Relaxed surfaces of Ta5C16Zr12O2 (P-3m1)

Miller indices refer to the conventional cell with roughly a = 3.3 Å, c = 46.7 Å. A slab's termination, or an adsorbate's site, needn't be the most stable one. Unless it was free, the lattice is the bulk crystal's, which may come from another functional.

A (0001) slab (16 C, 2 O, 5 Ta and 12 Zr atoms), relaxed in r2SCAN:
35
Lattice="3.2743 0 0 -1.6371 2.8356 0 0 0 59.6639" pbc="T T F"
O 0 1.89 7.476
Zr 1.637 0.945 8.401
C 0 0 9.807
Zr 0 1.89 11.179
C 1.637 0.945 12.555
Zr 0 0 13.92
C 0 1.89 15.309
Zr 1.637 0.945 16.653
C 0 0 18.069
Ta 0 1.89 19.311
C 1.637 0.945 20.544
Zr 0 0 21.94
C 0 1.89 23.335
Ta 1.637 0.945 24.567
C 0 0 25.809
Zr 0 1.89 27.207
C 1.637 0.945 28.591
Ta 0 0 29.832
C 0 1.89 31.073
Zr 1.637 0.945 32.456
C 0 0 33.855
Ta 0 1.89 35.096
C 1.637 0.945 36.329
Zr 0 0 37.724
C 0 1.89 39.119
Ta 1.637 0.945 40.353
C 0 0 41.595
Zr 0 1.89 43.011
C 1.637 0.945 44.355
Zr 0 0 45.744
C 0 1.89 47.109
Zr 1.637 0.945 48.485
C 0 0 49.857
Zr 0 1.89 51.263
O 1.637 0.945 52.188
